Relaxed point defects in CdSnSbAs (Cc)

Each is one defect in a periodic cell, named by the atoms that it adds and removes. Nearby atoms may have rearranged, and its site needn't be the most stable one. Unless it was free, the lattice is the bulk crystal's, which may come from another functional.

One As vacancy (As23Cd24Sb24Sn24, atomic moments summing to 0.6 μB), relaxed in r2SCAN+rVV10:
95
Lattice="-13.4891 0 -6.237 0.1305 -8.9508 12.4006 0.1305 8.9508 12.4006" pbc="T T T"
Sb -13.413 -1.157 -4.609
Sn -11.014 -1.075 -3.136
As -11.144 1.007 -1.53
Sn -13.311 1.009 -0.016
Cd -8.969 1.216 0.008
Sn -4.311 1.085 0.057
As -13.321 -1.114 1.534
As -4.362 -1.104 1.534
Sb -13.28 3.373 1.508
As -8.813 3.377 1.525
Sb -8.846 -1.132 1.555
Sn -10.936 -5.418 3.057
Cd -11.201 -1.21 3.102
Sn -6.482 -1.043 3.085
Cd -6.652 3.261 3.081
Sn -10.948 3.442 3.081
Cd -2.291 -1.171 3.197
As -11.126 -3.351 4.638
Sb -6.567 -3.377 4.648
As -2.099 -3.371 4.646
As -6.558 1.101 4.618
Sb -2.109 1.229 4.609
As -11.055 5.587 4.622
Sb -11.037 1.116 4.661
Cd -13.355 -8.007 5.97
Cd -8.958 -3.162 6.096
Sn -4.185 5.493 6.147
Sn -4.22 -3.454 6.203
Cd 0.029 -3.248 6.22
Sn -8.673 1.023 6.185
Cd -4.435 1.246 6.195
Sn -13.183 5.483 6.169
Cd -8.913 5.701 6.175
Sn -13.129 -3.907 6.381
Sb -13.226 -1.281 7.554
Sb -8.757 -5.533 7.664
As -8.762 -1.103 7.74
Sb -4.255 -1.104 7.748
As -13.254 3.348 7.714
Sb -8.766 3.368 7.732
As -4.282 3.386 7.735
As -8.75 7.839 7.734
As -4.3 -5.586 7.752
Sn -10.959 -1.036 9.196
Cd -2.161 -5.596 9.327
Sn -6.437 -5.493 9.293
Cd -6.608 -1.231 9.28
Cd -11.114 3.22 9.276
Cd -2.133 3.244 9.286
Sn -6.415 3.444 9.277
Cd -6.602 7.719 9.293
Sn -1.934 -1.068 9.354
Cd -10.82 -5.752 9.513
As -2.086 -7.784 10.846
As -6.498 -3.366 10.848
Sb -11.059 -3.322 10.843
As -10.995 1.064 10.798
Sb -6.499 1.107 10.838
As -2.038 1.107 10.839
Sb -10.982 5.556 10.839
As -6.494 5.576 10.827
Sb -2.033 5.591 10.842
Sb -6.503 -7.84 10.85
Sb -1.957 -3.365 10.981
Sn -8.659 -3.45 12.358
Cd -4.362 -3.334 12.433
Sn -13.112 1.038 12.361
Sn -4.155 1.008 12.398
Cd -8.86 1.212 12.354
Cd 0.079 1.184 12.419
Sn -8.62 5.497 12.37
Cd -4.365 5.705 12.399
As -13.185 -1.08 13.935
Sb -8.712 -1.109 13.933
As -4.204 -1.131 13.939
Sb -13.171 3.366 13.935
As -8.695 3.354 13.902
Sb -4.231 3.361 13.94
Sb -4.064 -5.588 14.091
Sn -1.443 -5.472 15.295
Cd -11.051 -1.213 15.491
Cd -1.999 -1.245 15.462
Sn -6.34 -1.034 15.468
Cd -6.569 3.246 15.484
Sn -1.888 3.45 15.496
Sb -6.436 -3.359 17.045
As -1.956 -3.423 16.97
As -6.429 1.099 17.026
Sb -1.957 1.095 17.027
Sb -10.848 1.176 17.003
Cd 0.061 -3.213 18.628
Sn -8.534 1.02 18.598
Cd -4.283 1.236 18.588
Sb -4.15 -1.115 20.122
Sn -1.828 -0.999 21.712

One As vacancy (As11Cd12Sb12Sn12, charge +1), relaxed in HSE06:
47
Lattice="-4.4094 -8.9508 6.1881 4.4094 -8.9508 -6.1881 9.0145 -4.4754 6.2248" pbc="T T T"
Sb 4.514 -10.15 -4.57
Sn 2.744 -5.411 -3.353
Sn 6.88 -10.012 -3.075
Cd 2.153 -10.136 -3.013
Sb 2.382 -7.726 -1.613
Sb 6.8 -12.311 -1.495
As 6.758 -7.941 -1.48
As 2.162 -12.347 -1.444
Sn 0.227 -3.474 -0.082
Cd 4.392 -12.144 -0.048
Sn 4.62 -7.907 0.041
Sn 9.119 -12.365 0.087
Sn 0.045 -12.571 0.192
Sb 4.675 -14.516 1.511
Sb 0.158 -10.073 1.467
As 0.125 -5.55 1.547
As 9.071 -14.533 1.576
As 4.59 -10.052 1.555
Sb 4.592 -5.569 1.571
Sb 9.2 -10.084 1.683
Cd 6.736 -19.062 3.131
Sn 6.972 -14.449 3.145
Cd 6.743 -10.132 3.116
Sn 2.452 -9.963 3.086
Cd 2.266 -5.687 3.129
Sn 6.929 -5.478 3.105
Sn -2.02 -5.433 3.085
Cd 2.681 -14.67 3.415
As -2.072 -12.309 4.534
As 6.835 -12.312 4.649
As 2.366 -7.855 4.644
Sb -2.017 -7.783 4.606
Sb 6.815 -16.78 4.72
Sb 2.346 -12.247 4.698
Sb 6.872 -7.797 4.656
Cd 9.023 -21.538 5.973
Sn 4.72 -12.373 6.222
Cd -0.043 -12.198 6.199
Cd 9.011 -12.125 6.159
Sn 0.265 -7.935 6.218
Cd 4.522 -7.723 6.194
Cd 4.483 -16.75 6.279
As 4.634 -14.513 7.732
As 0.174 -10.058 7.746
Sb 4.662 -10.045 7.764
Cd 6.83 -14.599 9.257
As 2.38 -12.294 10.839

One As vacancy (As11Cd12Sb12Sn12, atomic moments summing to 0.6 μB), relaxed in HSE06:
47
Lattice="-4.4094 -8.9508 6.1881 4.4094 -8.9508 -6.1881 9.0145 -4.4754 6.2248" pbc="T T T"
Sb 4.506 -10.112 -4.576
Sn 2.788 -5.431 -3.28
Sn 6.876 -10.001 -3.08
Sb 2.327 -7.721 -1.574
As 2.203 -12.298 -1.518
Sb 6.81 -12.302 -1.502
As 6.755 -7.939 -1.467
Cd 4.395 -12.135 -0.064
Sn 0.209 -3.447 -0.061
Sn 4.593 -7.926 0.035
Sn 9.122 -12.347 0.095
Sn 0.158 -12.755 0.19
Sb 0.144 -10.176 1.423
Sb 4.661 -14.505 1.512
As 0.132 -5.554 1.526
As 9.048 -14.526 1.562
As 4.584 -10.053 1.568
Sb 4.592 -5.572 1.551
Sb 9.224 -10.078 1.707
Cd 6.758 -10.139 3.109
Sn 2.411 -9.975 3.062
Cd 2.271 -5.682 3.121
Sn 6.925 -5.472 3.1
Sn -1.99 -5.403 3.074
Cd 6.735 -19.025 3.155
Cd 11.149 -14.576 3.201
Sn 6.957 -14.466 3.16
Cd 2.659 -14.672 3.408
As -2.116 -12.295 4.544
As 2.355 -7.863 4.631
Sb -2.016 -7.765 4.586
As 6.824 -12.31 4.651
Sb 2.338 -12.246 4.699
Sb 6.86 -7.793 4.654
Sb 6.884 -16.76 4.764
Cd 9.034 -21.477 5.982
Sn 4.711 -12.372 6.223
Cd -0.07 -12.184 6.185
Cd 8.983 -12.192 6.21
Sn 0.258 -7.925 6.214
Cd 4.512 -7.731 6.194
Cd 4.513 -16.766 6.268
As 4.635 -14.515 7.731
As 0.18 -10.048 7.747
Sb 4.668 -10.048 7.777
Cd 6.85 -14.593 9.249
As 2.38 -12.285 10.837

One As vacancy (As11Cd12Sb12Sn12, charge -1), relaxed in HSE06:
47
Lattice="-4.4094 -8.9508 6.1881 4.4094 -8.9508 -6.1881 9.0145 -4.4754 6.2248" pbc="T T T"
Sb 4.489 -9.971 -4.63
Sn 2.89 -5.454 -3.199
Sn 6.838 -9.982 -3.093
As 2.251 -12.255 -1.614
Sb 6.812 -12.297 -1.521
Sb 2.281 -7.705 -1.531
As 6.75 -7.948 -1.434
Cd 4.395 -12.142 -0.076
Sn 4.563 -7.954 0.049
Sn 0.183 -3.379 -0.03
Sn 0.279 -12.975 0.075
Sn 9.12 -12.319 0.101
Sb 0.135 -10.356 1.389
Sb 4.616 -14.503 1.52
As 0.139 -5.556 1.471
Sb 4.607 -5.572 1.544
As 9.021 -14.513 1.551
As 4.596 -10.072 1.592
Sb 9.278 -10.078 1.757
Cd -2.144 -10.168 3.013
Sn 2.384 -10.006 3.041
Sn -1.943 -5.385 3.044
Cd 6.804 -10.158 3.115
Cd 2.267 -5.685 3.094
Sn 6.935 -5.457 3.121
Cd 6.704 -19.011 3.171
Sn 6.928 -14.479 3.164
Cd 11.15 -14.518 3.173
Cd 2.583 -14.685 3.406
Sb -2.011 -7.766 4.527
As -2.174 -12.316 4.563
As 2.343 -7.877 4.612
As 6.805 -21.219 4.675
As 6.82 -12.324 4.674
Sb 2.322 -12.249 4.72
Sb 6.847 -7.79 4.657
Sb 6.934 -16.75 4.789
Cd 9.08 -21.144 6.054
Sn 4.699 -12.379 6.233
Cd -0.115 -12.167 6.181
Sn 0.239 -7.915 6.198
Cd 4.495 -7.739 6.197
Cd 4.543 -16.792 6.281
Cd 8.977 -12.313 6.257
As 4.639 -14.525 7.741
As 0.161 -10.034 7.747
Sb 4.665 -10.053 7.8

Sb in place of one As atom (As11Cd12Sb13Sn12, charge +2), relaxed in r2SCAN+rVV10:
48
Lattice="-4.4094 -8.9508 6.1881 4.4094 -8.9508 -6.1881 9.0145 -4.4754 6.2248" pbc="T T T"
Sb 4.49 -10.02 -4.51
Sn 6.887 -10.027 -3.066
Sn 2.379 -5.536 -2.452
As 2.276 -12.28 -1.591
Sb 6.871 -12.312 -1.477
As 6.755 -7.953 -1.475
Sb 2.25 -8.021 -1.263
Sn 0.119 -12.192 -0.111
Cd 4.431 -12.134 -0.104
Sn 9.276 -12.405 -0.012
Sn 4.677 -7.963 0.134
Cd -0.123 -7.662 0.19
Sn 0.146 -3.395 0.172
Sb -0.509 -14.564 1.319
Sb 4.504 -14.484 1.42
Sb 9.919 -9.967 1.355
As 9.056 -14.514 1.493
As 4.62 -10.125 1.586
Sb 0.078 -10.033 1.646
Sb 4.567 -5.59 1.587
As 0.113 -5.528 1.666
Sn 6.872 -14.387 2.955
Sn 6.969 -5.535 3.005
Cd 6.802 -19.178 3.101
Cd 11.1 -14.607 3.122
Sn 2.468 -10.001 3.122
Sn -2.061 -5.494 3.124
Cd 2.277 -5.726 3.193
Cd 2.434 -14.742 3.266
Cd 6.595 -10.171 3.3
Sb 6.881 -16.718 4.457
As 6.934 -12.372 4.642
Sb -2.007 -7.891 4.567
Sb 6.973 -7.805 4.635
Sb 2.346 -12.33 4.665
As 2.412 -7.888 4.669
As -2.115 -12.186 4.882
Cd 4.591 -16.582 6.04
Cd 9.091 -21.39 6.062
Sn 4.759 -12.376 6.146
Cd 4.598 -7.707 6.132
Sn 0.278 -7.944 6.197
Cd 0.099 -12.149 6.32
As 4.684 -14.526 7.658
Sb 4.68 -10.036 7.702
As 0.215 -10.005 7.806
Cd 6.716 -14.751 9.305
As 2.525 -12.404 10.75

Sb in place of one As atom (As23Cd24Sb25Sn24), relaxed in r2SCAN+rVV10:
96
Lattice="-13.4891 0 -6.237 0.1305 -8.9508 12.4006 0.1305 8.9508 12.4006" pbc="T T T"
Sn -11.013 -1.032 -3.129
As -11.07 1.059 -1.535
Sn -13.232 1.032 -0.037
Sn -4.272 1.029 -0.011
Cd -8.928 1.244 0.001
As -13.312 -1.092 1.51
Sb -8.792 -1.103 1.521
As -4.348 -1.097 1.539
Sb -13.303 3.368 1.518
As -8.838 3.389 1.533
Cd -11.149 -1.199 3.031
Sn -10.949 -5.488 3.062
Cd -2.209 -1.235 3.095
Sn -6.469 -1.033 3.094
Cd -6.711 3.236 3.095
Sn -10.962 3.45 3.077
Sb -6.546 -3.374 4.643
As -2.073 -3.374 4.638
As -10.992 -3.329 4.571
Sb -11.038 1.108 4.63
As -6.559 1.101 4.635
As -11.031 5.58 4.621
Sb -2.11 1.083 4.685
Sn -13.132 -3.351 6.088
Sn -4.199 -3.445 6.186
Cd -8.887 -3.22 6.171
Cd 0.056 -3.234 6.203
Sn -8.689 1.029 6.179
Cd -4.445 1.237 6.216
Sn -13.158 5.495 6.17
Sn -4.238 5.513 6.21
Cd -8.899 5.72 6.182
Sb -13.18 -5.629 7.717
Sb -8.721 -5.57 7.718
As -4.265 -5.57 7.732
Sb -13.241 -1.071 7.717
As -8.767 -1.094 7.732
Sb -4.306 -1.111 7.741
As -13.236 3.376 7.72
Sb -8.76 3.372 7.727
Sb -13.23 7.825 7.718
As -8.755 7.858 7.729
As -4.299 3.381 7.75
Cd -2.136 -5.702 9.29
Sn -6.39 -5.501 9.274
Cd -6.633 -1.242 9.294
Sn -10.897 -1.032 9.272
Sn -1.96 -1.019 9.281
Cd -11.098 3.235 9.275
Cd -2.155 3.243 9.299
Sn -6.423 3.445 9.296
Cd -6.624 7.719 9.292
Cd -10.954 -5.731 9.383
As -2.035 -7.859 10.809
Sb -6.487 -7.836 10.835
As -6.476 -3.381 10.831
Sb -2.015 -3.351 10.832
As -10.961 1.097 10.819
Sb -6.491 1.101 10.845
As -2.015 1.103 10.837
Sb -10.963 5.578 10.831
As -6.485 5.58 10.832
Sb -10.952 -3.357 10.859
Sb -2.015 5.583 10.854
Cd 0.13 -7.837 12.288
Sn -8.596 -3.435 12.387
Cd -4.339 -3.24 12.39
Sn -13.091 1.028 12.362
Sn -4.139 1.022 12.389
Cd -8.828 1.239 12.38
Cd 0.114 1.255 12.401
Sn -8.611 5.508 12.377
Cd -4.352 5.717 12.393
Sb -4.259 -5.58 13.939
As -13.178 -1.099 13.912
Sb -8.675 -1.103 13.926
As -4.223 -1.102 13.942
Sb -13.159 3.369 13.909
As -8.691 3.38 13.922
Sb -4.214 3.367 13.936
Cd -11.024 -1.256 15.447
Cd -2.09 -1.248 15.506
Sn -6.348 -1.028 15.493
Cd -6.553 3.24 15.481
Sn -1.876 3.443 15.499
Sn -1.97 -5.508 15.566
Sb -6.436 -3.373 17.041
Sb -10.858 1.098 16.98
As -6.416 1.107 17.033
As -1.981 -3.367 17.079
Sb -1.949 1.1 17.051
Cd 0.177 -3.241 18.607
Sn -8.546 1.032 18.577
Cd -4.284 1.245 18.589
Sb -4.169 -1.098 20.137
Sn -1.83 -1.042 21.679

Sb in place of one As atom (As11Cd12Sb13Sn12), relaxed in HSE06:
48
Lattice="-4.4094 -8.9508 6.1881 4.4094 -8.9508 -6.1881 9.0145 -4.4754 6.2248" pbc="T T T"
Sb 4.564 -10.06 -4.636
Sn 6.889 -9.985 -3.074
Sn 2.327 -5.521 -3.019
As 2.344 -12.289 -1.595
Sb 6.824 -12.315 -1.539
Sb 2.315 -7.856 -1.508
Sn 0.225 -12.302 -0.06
Sn 9.146 -12.384 0.033
Cd 4.472 -12.181 -0.012
Sn 4.661 -7.92 0.025
Sn 0.179 -3.439 0.037
Sb 0.167 -14.567 1.539
Sb 4.626 -14.517 1.547
As 9.069 -14.515 1.552
Sb 9.052 -10.067 1.598
Sb 0.118 -10.039 1.563
As 4.569 -10.046 1.556
As 0.111 -5.565 1.555
Sb 4.597 -5.59 1.556
Cd 6.752 -19.122 3.108
Cd 11.227 -14.617 3.093
Sn 6.946 -14.441 3.103
Cd 6.707 -10.186 3.122
Sn 2.453 -9.986 3.113
Cd 2.266 -5.713 3.108
Sn -2.004 -5.494 3.105
Sn 6.92 -5.524 3.112
Cd 2.394 -14.673 3.213
Sb 6.893 -16.764 4.641
Sb -2.03 -7.849 4.599
As 2.402 -16.848 4.7
As -2.124 -12.335 4.673
Sb 2.417 -12.296 4.683
As 6.85 -12.331 4.667
As 2.378 -7.862 4.654
Sb 6.885 -7.841 4.669
Cd 9.017 -21.259 6.105
Cd 4.577 -16.682 6.23
Sn 4.744 -12.379 6.239
Cd 0.052 -12.196 6.196
Cd 8.987 -12.186 6.241
Sn 0.262 -7.911 6.211
Cd 4.536 -7.72 6.197
As 0.187 -10.039 7.741
As 4.643 -14.516 7.758
Sb 4.689 -10.047 7.77
Cd 6.792 -14.697 9.31
As 2.422 -12.342 10.817

Sb in place of one As atom (As11Cd12Sb13Sn12, charge +2), relaxed in HSE06:
48
Lattice="-4.4094 -8.9508 6.1881 4.4094 -8.9508 -6.1881 9.0145 -4.4754 6.2248" pbc="T T T"
Sb 4.507 -10.045 -4.521
Sn 6.886 -10.022 -3.065
Sn 2.358 -5.527 -2.503
As 2.274 -12.3 -1.579
Sb 6.879 -12.295 -1.482
As 6.753 -7.958 -1.465
Sb 2.273 -7.991 -1.3
Sn 0.108 -12.2 -0.121
Cd 4.447 -12.162 -0.09
Sn 9.277 -12.419 -0.028
Sn 4.666 -7.948 0.127
Cd -0.096 -7.69 0.168
Sn 0.149 -3.411 0.163
Sb -0.557 -14.555 1.284
Sb 9.964 -9.985 1.288
Sb 4.544 -14.503 1.434
As 9.062 -14.508 1.504
As 4.586 -10.108 1.574
Sb 0.087 -10.049 1.629
Sb 4.578 -5.602 1.597
As 0.103 -5.54 1.653
Sn 6.887 -14.385 2.969
Sn 6.963 -5.537 3.02
Cd 6.801 -19.156 3.091
Cd 11.127 -14.619 3.127
Sn 2.452 -9.998 3.119
Sn -2.062 -5.5 3.117
Cd 2.273 -5.709 3.19
Cd 2.518 -14.726 3.32
Cd 6.513 -10.151 3.346
Sb 6.878 -16.705 4.468
Sb -2.013 -7.869 4.58
As 6.905 -12.369 4.654
Sb 2.359 -12.305 4.679
As 2.393 -7.889 4.665
Sb 6.972 -7.787 4.653
As -2.123 -12.205 4.867
Cd 9.086 -21.397 6.075
Cd 4.595 -16.573 6.056
Cd 4.591 -7.717 6.137
Sn 4.746 -12.38 6.17
Sn 0.266 -7.943 6.195
Cd 0.096 -12.172 6.319
As 4.679 -14.521 7.685
Sb 4.687 -10.044 7.709
As 0.199 -10.007 7.794
Cd 6.742 -14.722 9.314
As 2.521 -12.397 10.747

Cd in place of one Sn atom (As24Cd25Sb24Sn23), relaxed in r2SCAN+rVV10:
96
Lattice="-13.4891 0 -6.237 0.1305 -8.9508 12.4006 0.1305 8.9508 12.4006" pbc="T T T"
Sb -13.393 -1.07 -4.686
Sn -11.04 -1.003 -3.135
As -11.118 1.114 -1.576
Sn -13.295 1.001 -0.081
Sn -4.321 1.071 0.023
Cd -8.986 1.266 -0.03
Sb -13.303 -5.555 1.52
As -13.298 -1.095 1.52
Sb -8.806 -1.092 1.501
As -4.344 -1.098 1.528
Sb -13.325 3.367 1.478
As -8.876 3.382 1.544
Cd -11.152 -1.209 3.04
Cd -6.705 3.234 3.038
Sn -10.953 -5.489 3.071
Sn -6.475 -1.024 3.078
Sn -11.012 3.441 3.072
Cd -2.238 -1.187 3.151
Sb -6.548 -3.371 4.627
As -2.07 -3.362 4.624
As -11.007 -3.336 4.587
Sb -11.038 1.1 4.63
As -6.548 1.113 4.629
Sb -2.086 1.184 4.572
As -11.044 5.571 4.628
Cd -13.355 -7.669 6.165
Sn -13.112 -3.482 6.182
Sn -4.196 -3.428 6.173
Cd -8.891 -3.227 6.166
Cd 0.053 -3.219 6.197
Sn -8.686 1.026 6.173
Cd -4.381 1.208 6.166
Sn -13.177 5.516 6.175
Sn -4.183 5.529 6.18
Cd -8.89 5.71 6.171
As -13.192 -5.571 7.708
Sb -8.732 -5.56 7.728
As -4.257 -5.556 7.728
Sb -13.259 -1.113 7.716
As -8.778 -1.102 7.73
As -13.241 3.379 7.708
Sb -8.759 3.369 7.726
As -4.285 3.378 7.711
As -8.785 7.856 7.714
Sb -4.292 -1.105 7.759
Cd -11.089 -5.716 9.239
Cd -2.145 -5.701 9.322
Sn -6.389 -5.51 9.277
Cd -6.646 -1.244 9.287
Sn -1.936 -1.059 9.307
Sn -10.919 -1.048 9.276
Cd -11.103 3.238 9.266
Cd -2.158 3.223 9.275
Sn -6.409 3.427 9.27
Cd -6.656 7.702 9.28
Sb -6.514 -7.856 10.823
Sb -10.991 -3.386 10.843
As -6.495 -3.383 10.829
As -10.968 1.102 10.812
Sb -6.486 1.097 10.84
As -2.013 1.095 10.836
Sb -10.97 5.592 10.805
As -6.49 5.567 10.818
Sb -2.019 5.582 10.83
As -2.038 -7.83 10.877
Sb -2.007 -3.375 10.902
Sn -8.628 -3.458 12.377
Cd -4.386 -3.291 12.436
Sn -13.095 1.046 12.365
Sn -4.134 1.013 12.391
Cd -8.837 1.235 12.37
Cd 0.112 1.227 12.414
Sn -8.627 5.508 12.363
Cd -4.358 5.717 12.387
As -13.158 -1.067 13.94
Sb -8.676 -1.104 13.922
As -4.217 -1.11 13.94
As -8.696 3.374 13.914
Sb -4.211 3.374 13.929
Sb -4.216 -5.582 14
Cd -1.838 -5.445 15.453
Cd -11.008 -1.253 15.477
Cd -2.098 -1.271 15.542
Sn -6.339 -1.043 15.495
Cd -6.555 3.24 15.471
Sn -1.874 3.455 15.495
Sb -6.418 -3.384 17.043
Sb -10.879 1.1 17.011
As -6.415 1.107 17.025
Sb -1.941 1.114 17.035
As -1.96 -3.355 17.063
Cd 0.133 -3.196 18.62
Sn -8.538 1.043 18.584
Cd -4.273 1.244 18.59
Sb -4.179 -1.079 20.16
Sn -1.826 -1.004 21.704

Cd in place of one Sn atom (As24Cd25Sb24Sn23, charge -1, atomic moments summing to 0.5 μB), relaxed in r2SCAN+rVV10:
96
Lattice="-13.4891 0 -6.237 0.1305 -8.9508 12.4006 0.1305 8.9508 12.4006" pbc="T T T"
Sb -13.391 -1.076 -4.684
Sn -11.037 -1.009 -3.135
As -11.115 1.107 -1.573
Sn -13.287 0.991 -0.069
Sn -4.314 1.078 0.016
Cd -8.979 1.259 -0.027
Sb -13.299 -5.566 1.525
As -13.29 -1.105 1.53
Sb -8.802 -1.097 1.508
As -4.339 -1.091 1.528
Sb -13.316 3.362 1.475
As -8.861 3.378 1.545
Cd -6.685 3.225 3.042
Sn -10.945 -5.497 3.069
Cd -11.141 -1.222 3.053
Sn -6.464 -1.026 3.079
Sn -11 3.439 3.066
Cd -2.232 -1.188 3.157
As -11.001 -3.353 4.592
Sb -6.543 -3.371 4.633
As -2.071 -3.367 4.633
Sb -11.032 1.101 4.63
As -6.54 1.104 4.635
Sb -2.075 1.174 4.587
As -11.039 5.566 4.626
Cd -13.34 -7.668 6.166
Sn -13.105 -3.497 6.178
Sn -4.195 -3.44 6.187
Cd -8.884 -3.24 6.175
Cd 0.058 -3.228 6.204
Sn -8.675 1.02 6.171
Cd -4.363 1.199 6.172
Sn -13.171 5.518 6.175
Sn -4.174 5.538 6.182
Cd -8.883 5.707 6.167
As -13.212 -5.573 7.711
Sb -8.739 -5.578 7.733
As -4.257 -5.571 7.736
Sb -13.255 -1.13 7.711
As -8.779 -1.105 7.732
As -13.24 3.375 7.708
Sb -8.753 3.363 7.724
As -4.284 3.378 7.707
As -8.78 7.848 7.716
Sb -4.289 -1.115 7.766
Cd -11.105 -5.725 9.236
Cd -2.142 -5.701 9.333
Sn -6.394 -5.517 9.276
Cd -6.643 -1.246 9.289
Sn -1.932 -1.063 9.312
Sn -10.918 -1.05 9.276
Cd -11.097 3.236 9.266
Cd -2.151 3.226 9.271
Sn -6.399 3.433 9.268
Cd -6.65 7.709 9.286
Sb -6.514 -7.856 10.829
Sb -10.997 -3.391 10.839
As -6.499 -3.388 10.823
As -10.969 1.097 10.814
Sb -6.481 1.101 10.837
As -2.011 1.095 10.834
Sb -10.965 5.588 10.81
As -6.485 5.566 10.822
Sb -2.014 5.579 10.831
As -2.029 -7.84 10.88
Sb -2.008 -3.374 10.909
Sn -8.631 -3.467 12.368
Cd -4.392 -3.316 12.436
Sn -13.094 1.042 12.37
Sn -4.131 1.009 12.393
Cd -8.83 1.232 12.369
Cd 0.117 1.217 12.415
Sn -8.618 5.505 12.365
Cd -4.348 5.722 12.39
As -13.162 -1.07 13.946
Sb -8.678 -1.114 13.913
As -4.218 -1.125 13.933
As -8.689 3.373 13.915
Sb -4.207 3.369 13.929
Sb -4.199 -5.597 14.009
Cd -1.833 -5.449 15.48
Cd -11.006 -1.255 15.473
Cd -2.098 -1.274 15.536
Sn -6.34 -1.048 15.487
Cd -6.548 3.238 15.478
Sn -1.872 3.451 15.502
Sb -6.412 -3.386 17.041
Sb -10.876 1.095 17.007
As -6.412 1.097 17.025
Sb -1.941 1.105 17.035
As -1.958 -3.362 17.065
Cd 0.132 -3.193 18.619
Sn -8.539 1.034 18.578
Cd -4.271 1.236 18.592
Sb -4.177 -1.088 20.166
Sn -1.825 -1.004 21.709

Cd in place of one Sn atom (As12Cd13Sb12Sn11), relaxed in HSE06:
48
Lattice="-4.4094 -8.9508 6.1881 4.4094 -8.9508 -6.1881 9.0145 -4.4754 6.2248" pbc="T T T"
Sb 4.524 -10.003 -4.637
Cd 2.424 -5.442 -3.173
Cd 2.195 -10.121 -3.082
Sn 6.855 -9.965 -3.092
As 2.357 -12.312 -1.586
Sb 6.797 -12.332 -1.597
Sb 2.303 -7.779 -1.528
Cd 0.031 -16.6 -0.008
Sn 0.249 -12.426 -0.038
Sn 9.094 -12.35 -0.002
Cd 4.495 -12.182 -0.011
Sn 4.617 -7.924 0
Sn 0.221 -3.396 0.002
As 0.162 -14.477 1.544
As 0.108 -5.561 1.518
Sb 4.627 -14.521 1.562
As 9.076 -14.494 1.555
Sb 0.122 -10.119 1.568
As 4.574 -10.057 1.572
Sb 9.083 -10.118 1.631
Sb 4.62 -5.588 1.563
Cd 2.276 -14.664 3.067
Sn 6.953 -14.474 3.107
Cd -2.218 -10.258 3.126
Cd 6.739 -10.198 3.083
Sn 2.454 -10.011 3.114
Cd 2.258 -5.739 3.062
Sn -2.005 -5.5 3.059
Sn 6.935 -5.511 3.133
Cd 6.755 -19.12 3.182
As 2.4 -7.867 4.649
Sb -2.055 -7.836 4.618
As 2.363 -16.806 4.666
Sb 6.874 -16.767 4.725
As -2.054 -12.368 4.723
As 6.853 -12.352 4.675
Sb 2.382 -12.341 4.687
Sb 6.901 -7.85 4.67
Sn 4.727 -12.409 6.22
Cd 9.009 -12.226 6.229
Sn 0.27 -7.901 6.19
Cd 4.561 -7.72 6.203
Cd 4.483 -16.746 6.252
Cd 0.045 -12.132 6.258
As 4.66 -14.548 7.779
Sb 4.655 -10.066 7.775
As 0.207 -9.984 7.794
As 2.446 -12.343 10.882

Cd in place of one Sn atom (As12Cd13Sb12Sn11, charge -1, atomic moments summing to 0.6 μB), relaxed in HSE06:
48
Lattice="-4.4094 -8.9508 6.1881 4.4094 -8.9508 -6.1881 9.0145 -4.4754 6.2248" pbc="T T T"
Sb 4.527 -10.006 -4.633
Cd 2.194 -10.119 -3.068
Sn 6.858 -9.968 -3.08
Cd 2.427 -5.45 -3.138
As 2.344 -12.312 -1.584
Sb 6.807 -12.333 -1.585
Sb 2.328 -7.784 -1.536
Cd 0.038 -16.613 -0.02
Sn 0.251 -12.428 -0.007
Sn 9.101 -12.349 0.025
Cd 4.49 -12.192 -0.011
Sn 4.621 -7.943 0.013
Cd 0.02 -7.765 -0.004
Sn 0.225 -3.388 0.007
As 0.14 -14.498 1.528
As 0.102 -5.561 1.506
Sb 4.617 -5.588 1.542
Sb 4.631 -14.521 1.571
As 9.072 -14.504 1.555
Sb 0.12 -10.109 1.573
As 4.575 -10.065 1.577
Sb 9.093 -10.1 1.621
Cd 2.255 -14.664 3.056
Sn 6.96 -14.472 3.126
Cd 6.752 -10.2 3.081
Sn 2.453 -10.008 3.122
Cd 2.258 -5.728 3.054
Sn -1.999 -5.496 3.072
Sn 6.923 -5.51 3.132
Cd 6.757 -19.112 3.183
As 2.394 -7.859 4.645
Sb -2.04 -7.836 4.61
As 2.353 -16.8 4.656
Sb 6.884 -16.766 4.727
As -2.074 -12.346 4.701
Sb 2.389 -12.338 4.677
As 6.855 -12.344 4.676
Sb 6.904 -7.849 4.664
Cd 4.478 -16.754 6.244
Sn 4.729 -12.409 6.226
Cd 0.036 -12.13 6.233
Sn 0.273 -7.899 6.205
Cd 4.561 -7.721 6.2
As 4.642 -14.548 7.764
Sb 4.663 -10.067 7.773
As 0.202 -9.995 7.789
Cd 6.783 -14.717 9.347
As 2.437 -12.343 10.875

Cd in place of one Sn atom (As12Cd13Sb12Sn11, charge -2), relaxed in HSE06:
48
Lattice="-4.4094 -8.9508 6.1881 4.4094 -8.9508 -6.1881 9.0145 -4.4754 6.2248" pbc="T T T"
Sb 4.515 -10.014 -4.629
Sn 6.85 -9.961 -3.078
Cd 2.438 -5.467 -3.082
Cd 2.191 -10.12 -3.038
As 2.331 -12.319 -1.581
Sb 6.81 -12.329 -1.581
Sb 2.35 -7.796 -1.566
Cd 0.051 -16.618 -0.025
Sn 0.253 -12.431 0.025
Sn 9.103 -12.341 0.044
Cd 4.482 -12.193 -0.01
Sn 4.606 -7.965 0.011
Cd 0.06 -7.783 -0.015
Sn 0.242 -3.378 0.009
As 0.115 -14.514 1.52
As 0.098 -5.561 1.489
Sb 4.615 -5.595 1.524
Sb 4.632 -14.522 1.579
As 9.073 -14.51 1.553
Sb 0.104 -10.097 1.576
As 4.58 -10.069 1.587
Sb 9.111 -10.083 1.619
Cd 2.234 -14.662 3.048
Cd 2.256 -5.721 3.043
Sn 6.968 -14.468 3.135
Cd 6.768 -10.201 3.083
Sn 2.442 -10.009 3.119
Sn -1.986 -5.493 3.082
Sn 6.916 -5.51 3.125
Cd 6.759 -19.11 3.179
As 2.388 -7.858 4.641
Sb -2.03 -7.83 4.6
As 2.344 -16.794 4.654
Sb 6.895 -16.764 4.727
As -2.096 -12.322 4.67
Sb 2.389 -12.331 4.677
As 6.865 -12.339 4.681
Sb 6.91 -7.845 4.664
Cd 4.478 -16.759 6.238
Sn 4.733 -12.412 6.226
Cd 0.01 -12.13 6.208
Sn 0.271 -7.897 6.212
Cd 4.561 -7.72 6.195
As 4.637 -14.544 7.756
Sb 4.674 -10.069 7.771
As 0.197 -10.003 7.785
Cd 6.776 -14.703 9.362
As 2.434 -12.346 10.874
